Relaxed structures from a DFT study of SiCl4 adsorbed on GaAs(100)-(2×2), ending in As-S pairs

They can include metastable forms and reference structures, such as a clean host or a free molecule. Learned potentials proposed many of the starting structures, and made any amorphous part.

A slab (As36Cl4Ga32H4S4Si), relaxed in r2SCAN+rVV10 with the first 36 atoms held:
81
Lattice="11.2952 0 0 0 11.2952 0 0 0 34" pbc="T T F"
H 3.928 4 5
H 10.191 4.471 5
H 9.575 9.648 5
H 4.544 10.119 5
As 6.583 0.917 6.046
As 1.889 1.906 6.046
As 0.935 6.565 6.046
As 7.536 7.554 6.046
As 3.643 3.648 6.442
As 10.476 4.823 6.442
As 9.291 9.296 6.442
As 4.828 10.471 6.442
Ga 2.82 0.202 7.57
Ga 5.652 2.622 7.57
Ga 0.201 2.829 7.589
Ga 2.623 5.642 7.589
Ga 8.467 5.849 7.57
Ga 0.004 8.27 7.57
Ga 5.848 8.477 7.589
Ga 8.271 11.29 7.589
As 9.883 1.412 8.9
As 7.059 4.236 8.859
As 4.236 7.059 8.9
As 1.412 9.883 8.859
As 4.236 1.412 9.121
As 9.883 7.059 9.121
As 1.412 4.236 9.159
As 7.059 9.883 9.159
Ga 0 0 10.432
Ga 5.648 0 10.432
Ga 2.824 2.824 10.432
Ga 8.471 2.824 10.432
Ga 0 5.648 10.432
Ga 5.648 5.648 10.432
Ga 2.824 8.471 10.432
Ga 8.471 8.471 10.432
As 1.456 1.359 11.845
As 7.016 1.464 11.846
As 4.302 4.178 11.844
As 9.818 4.294 11.842
As 7.104 7.007 11.845
As 1.368 7.112 11.846
As 9.949 9.825 11.844
As 4.169 9.941 11.842
Ga 8.495 0 13.087
Ga 11.272 2.825 13.084
Ga 2.848 5.647 13.088
Ga 5.622 8.471 13.084
Ga 5.663 2.835 13.427
Ga 8.46 5.639 13.425
Ga 0.016 8.482 13.428
Ga 2.805 11.279 13.425
As 9.886 1.412 14.425
As 1.41 4.236 14.393
As 4.235 7.061 14.428
As 7.059 9.88 14.391
As 4.233 1.408 14.903
As 7.063 4.239 14.941
As 9.886 7.058 14.912
As 1.413 9.88 14.948
Ga 2.59 2.933 16.048
Ga 5.876 11.179 16.047
Ga 11.184 0.234 16.079
Ga 8.586 2.594 16.073
Ga 0.238 5.532 16.061
Ga 5.54 5.882 16.074
Ga 2.937 8.233 16.087
Ga 8.237 8.584 16.053
S 10.433 3.695 17.228
S 3.704 4.759 17.212
S 4.784 9.343 17.228
S 9.316 10.441 17.209
As 7.672 0.785 17.57
As 0.788 2.048 17.582
As 2.057 6.4 17.585
As 6.436 7.698 17.583
Cl 10.098 7.294 19.017
Cl 1.149 9.651 19.045
Si 11.079 8.65 20.173
Cl 9.763 9.95 20.967
Cl 0.757 7.663 21.638

A slab (As36Cl4Ga32H4S4Si), relaxed in r2SCAN+rVV10 with the first 36 atoms held:
81
Lattice="11.2952 0 0 0 11.2952 0 0 0 34" pbc="T T F"
H 3.928 4 5
H 10.191 4.471 5
H 9.575 9.648 5
H 4.544 10.119 5
As 6.583 0.917 6.046
As 1.889 1.906 6.046
As 0.935 6.565 6.046
As 7.536 7.554 6.046
As 3.643 3.648 6.442
As 10.476 4.823 6.442
As 9.291 9.296 6.442
As 4.828 10.471 6.442
Ga 2.82 0.202 7.57
Ga 5.652 2.622 7.57
Ga 0.201 2.829 7.589
Ga 2.623 5.642 7.589
Ga 8.467 5.849 7.57
Ga 0.004 8.27 7.57
Ga 5.848 8.477 7.589
Ga 8.271 11.29 7.589
As 9.883 1.412 8.9
As 7.059 4.236 8.859
As 4.236 7.059 8.9
As 1.412 9.883 8.859
As 4.236 1.412 9.121
As 9.883 7.059 9.121
As 1.412 4.236 9.159
As 7.059 9.883 9.159
Ga 0 0 10.432
Ga 5.648 0 10.432
Ga 2.824 2.824 10.432
Ga 8.471 2.824 10.432
Ga 0 5.648 10.432
Ga 5.648 5.648 10.432
Ga 2.824 8.471 10.432
Ga 8.471 8.471 10.432
As 1.456 1.359 11.844
As 7.015 1.464 11.846
As 4.301 4.178 11.844
As 9.818 4.294 11.842
As 7.104 7.007 11.845
As 1.368 7.112 11.846
As 9.949 9.825 11.844
As 4.169 9.941 11.841
Ga 8.495 0 13.087
Ga 11.273 2.825 13.084
Ga 2.848 5.648 13.087
Ga 5.622 8.471 13.084
Ga 5.663 2.836 13.427
Ga 8.46 5.639 13.425
Ga 0.016 8.483 13.428
Ga 2.805 11.28 13.425
As 9.886 1.413 14.425
As 1.41 4.237 14.393
As 4.235 7.062 14.428
As 7.059 9.881 14.391
As 4.233 1.409 14.903
As 7.063 4.239 14.94
As 9.886 7.059 14.911
As 1.413 9.881 14.947
Ga 2.59 2.933 16.048
Ga 5.876 11.18 16.046
Ga 11.184 0.235 16.078
Ga 8.586 2.595 16.072
Ga 0.238 5.533 16.061
Ga 5.539 5.882 16.074
Ga 2.937 8.234 16.087
Ga 8.237 8.584 16.053
S 10.433 3.696 17.228
S 3.704 4.759 17.212
S 4.784 9.343 17.228
S 9.316 10.442 17.208
As 7.672 0.786 17.57
As 0.788 2.049 17.582
As 2.057 6.401 17.585
As 6.436 7.698 17.582
Cl 10.108 7.31 19.014
Cl 1.162 9.664 19.03
Si 11.095 8.666 20.164
Cl 9.783 9.972 20.959
Cl 0.776 7.682 21.628

A slab (As36Cl4Ga32H4S4Si), relaxed in r2SCAN+rVV10 with the first 36 atoms held:
81
Lattice="11.2952 0 0 0 11.2952 0 0 0 34" pbc="T T F"
H 3.928 4 5
H 10.191 4.471 5
H 9.575 9.648 5
H 4.544 10.119 5
As 6.583 0.917 6.046
As 1.889 1.906 6.046
As 0.935 6.565 6.046
As 7.536 7.554 6.046
As 3.643 3.648 6.442
As 10.476 4.823 6.442
As 9.291 9.296 6.442
As 4.828 10.471 6.442
Ga 2.82 0.202 7.57
Ga 5.652 2.622 7.57
Ga 0.201 2.829 7.589
Ga 2.623 5.642 7.589
Ga 8.467 5.849 7.57
Ga 0.004 8.27 7.57
Ga 5.848 8.477 7.589
Ga 8.271 11.29 7.589
As 9.883 1.412 8.9
As 7.059 4.236 8.859
As 4.236 7.059 8.9
As 1.412 9.883 8.859
As 4.236 1.412 9.121
As 9.883 7.059 9.121
As 1.412 4.236 9.159
As 7.059 9.883 9.159
Ga 0 0 10.432
Ga 5.648 0 10.432
Ga 2.824 2.824 10.432
Ga 8.471 2.824 10.432
Ga 0 5.648 10.432
Ga 5.648 5.648 10.432
Ga 2.824 8.471 10.432
Ga 8.471 8.471 10.432
As 1.456 1.36 11.846
As 7.015 1.464 11.845
As 4.302 4.178 11.842
As 9.818 4.293 11.844
As 7.104 7.007 11.846
As 1.368 7.112 11.845
As 9.95 9.825 11.841
As 4.17 9.941 11.844
Ga 8.497 0.001 13.084
Ga 11.271 2.824 13.087
Ga 2.847 5.646 13.084
Ga 5.624 8.471 13.087
Ga 5.659 2.832 13.425
Ga 8.456 5.636 13.427
Ga 0.019 8.487 13.425
Ga 2.808 11.284 13.428
As 9.884 1.41 14.428
As 1.414 4.235 14.393
As 4.233 7.058 14.425
As 7.061 9.886 14.391
As 4.233 1.413 14.911
As 7.056 4.232 14.94
As 9.886 7.063 14.903
As 1.411 9.886 14.947
Ga 0.234 5.538 16.048
Ga 8.243 8.587 16.046
Ga 11.182 0.238 16.087
Ga 8.58 2.59 16.074
Ga 2.586 2.938 16.061
Ga 5.533 5.877 16.072
Ga 2.935 8.236 16.078
Ga 5.882 11.182 16.053
S 10.415 3.712 17.212
S 3.686 4.776 17.228
S 4.803 9.325 17.208
S 9.335 10.424 17.228
As 7.683 0.773 17.582
As 0.767 2.07 17.585
As 2.036 6.423 17.582
As 6.447 7.686 17.57
Cl 4.016 1.169 19.012
Cl 1.669 10.108 19.035
Si 3.031 11.108 20.166
Cl 4.346 9.807 20.961
Cl 2.055 0.8 21.628

A slab (As36Cl4Ga32H4S4Si), relaxed in r2SCAN+rVV10 with the first 36 atoms held:
81
Lattice="11.2952 0 0 0 11.2952 0 0 0 34" pbc="T T F"
H 3.928 4 5
H 10.191 4.471 5
H 9.575 9.648 5
H 4.544 10.119 5
As 6.583 0.917 6.046
As 1.889 1.906 6.046
As 0.935 6.565 6.046
As 7.536 7.554 6.046
As 3.643 3.648 6.442
As 10.476 4.823 6.442
As 9.291 9.296 6.442
As 4.828 10.471 6.442
Ga 2.82 0.202 7.57
Ga 5.652 2.622 7.57
Ga 0.201 2.829 7.589
Ga 2.623 5.642 7.589
Ga 8.467 5.849 7.57
Ga 0.004 8.27 7.57
Ga 5.848 8.477 7.589
Ga 8.271 11.29 7.589
As 9.883 1.412 8.9
As 7.059 4.236 8.859
As 4.236 7.059 8.9
As 1.412 9.883 8.859
As 4.236 1.412 9.121
As 9.883 7.059 9.121
As 1.412 4.236 9.159
As 7.059 9.883 9.159
Ga 0 0 10.432
Ga 5.648 0 10.432
Ga 2.824 2.824 10.432
Ga 8.471 2.824 10.432
Ga 0 5.648 10.432
Ga 5.648 5.648 10.432
Ga 2.824 8.471 10.432
Ga 8.471 8.471 10.432
As 1.425 1.398 11.83
As 7.004 1.485 11.84
As 4.285 4.2 11.846
As 7.103 6.997 11.844
As 9.947 9.832 11.835
As 4.184 9.902 11.805
As 9.859 4.281 11.885
As 1.379 7.087 11.871
Ga 8.504 0.032 13.061
Ga 5.634 8.464 13.089
Ga 0.068 2.887 13.208
Ga 2.838 5.618 13.163
Ga 2.777 11.251 13.281
Ga 5.623 2.846 13.415
Ga 8.444 5.624 13.425
Ga 0.001 8.472 13.41
As 9.85 1.474 14.422
As 7.08 9.897 14.357
As 4.197 7.112 14.47
As 1.602 4.157 14.64
As 4.211 1.282 14.728
As 9.876 7.049 14.892
As 1.357 9.972 14.858
As 7.003 4.263 14.973
Ga 2.898 8.436 16.026
Ga 8.28 8.646 16.018
Ga 5.86 11.211 15.982
Ga 11.096 0.244 16.064
Ga 8.546 2.624 16.101
Ga 0.237 5.556 16.071
Ga 5.67 6.101 16.079
Ga 2.648 2.468 16.252
S 10.408 3.709 17.242
S 4.787 9.431 17.21
S 9.302 10.447 17.224
S 3.498 5.454 17.529
As 7.611 0.795 17.555
As 1.713 6.924 17.589
As 6.498 7.852 17.592
As 0.646 1.968 17.651
Cl 4.262 2.353 17.872
Si 4.039 5.46 19.604
Cl 5.929 4.737 19.762
Cl 4.01 7.34 20.363
Cl 2.726 4.326 20.64
